Relaxed structures: Pm-3m RuAl(100) on Pm-3m Ti3InN(100)

2 cells of RuAl(100) on 1 of Ti3InN(100), with [01-1] along [010]; the film is strained by −0.8% and −0.8% in the plane and +0.9% along its normal. The learned potential PET-MAD placed the film on the substrate, for up to three pairs of terminations. DFT then relaxed up to 6 Å on each side of the interface, with the rest of the substrate held and the rest of the film rigid, and the same atoms of each slab alone.

The interface (8 Al, 3 In, 3 N, 8 Ru and 9 Ti atoms), relaxed in r2SCAN+rVV10:
31
Lattice="4.1785 0 0 0 4.1785 0 0 0 35.84" pbc="T T F"
In 4.177 4.176 6.594
Ti 2.088 2.089 6.782
Ti 2.091 0.002 8.715
Ti 4.174 2.088 8.711
N 2.086 2.091 8.835
In 0.001 0.003 10.861
Ti 2.092 2.092 10.872
Ti 2.092 0.004 12.927
Ti 0.003 2.094 12.927
N 2.092 2.094 12.961
Ti 2.093 2.095 15.023
In 0.003 0.006 15.089
N 2.093 2.096 16.992
Ti 2.093 0.007 17.372
Ti 0.004 2.096 17.372
Ru 0.003 0.008 18.894
Ru 2.093 2.097 19.041
Al 2.093 0.008 20.506
Al 0.004 2.097 20.506
Ru 0.004 0.008 22.002
Ru 2.093 2.098 21.992
Al 2.093 0.008 23.51
Al 0.004 2.098 23.51
Ru 0.004 0.008 25.017
Ru 2.093 2.098 25.017
Al 2.093 0.007 26.479
Al 0.004 2.097 26.479
Ru 0.003 0.006 28.034
Ru 2.092 2.095 28.034
Al 2.093 0.009 29.321
Al 0.004 2.098 29.321

The strained slab of Pm-3m RuAl(100) alone (8 Al and 8 Ru atoms), relaxed in r2SCAN+rVV10:
16
Lattice="4.1785 0 0 0 4.1785 0 0 0 24" pbc="T T F"
Ru 0.307 0.013 6.899
Ru 1.791 2.101 6.899
Al 2.227 0.012 8.39
Al 4.05 2.102 8.39
Ru 0.058 0.013 9.817
Ru 2.04 2.102 9.817
Al 2.119 0.013 11.332
Al 4.157 2.102 11.332
Ru 0.004 0.012 12.806
Ru 2.093 2.102 12.806
Al 2.093 0.012 14.268
Al 0.004 2.101 14.268
Ru 0.003 0.01 15.823
Ru 2.093 2.099 15.823
Al 2.094 0.013 17.11
Al 0.004 2.102 17.11

The interface (8 Al, 3 In, 3 N, 8 Ru and 9 Ti atoms), relaxed in r2SCAN+rVV10:
31
Lattice="4.1785 0 0 0 4.1785 0 0 0 35.84" pbc="T T F"
N 2.089 2.086 6.716
Ti 4.175 2.089 6.969
Ti 2.086 4.175 6.97
Ti 2.086 2.091 8.945
In 4.176 0.002 8.959
Ti 2.089 0.003 11.025
Ti 4.171 2.086 11.025
N 2.084 2.092 11.05
Ti 2.085 2.088 13.127
In 4.175 4.177 13.105
Ti 4.174 2.088 15.155
Ti 2.084 4.177 15.154
N 2.084 2.088 15.272
In 4.173 4.177 17.142
Ti 2.084 2.087 17.404
Ru 4.173 2.088 18.862
Ru 2.083 4.177 18.862
Al 2.083 2.087 20.407
Al 4.173 4.177 20.389
Ru 4.172 2.088 21.871
Ru 2.083 4.177 21.871
Al 2.083 2.087 23.378
Al 4.172 4.177 23.373
Ru 4.172 2.087 24.875
Ru 2.083 4.177 24.875
Al 2.083 2.087 26.337
Al 4.172 4.176 26.337
Ru 4.171 2.085 27.892
Ru 2.082 4.174 27.892
Al 2.083 2.088 29.179
Al 4.172 4.177 29.179
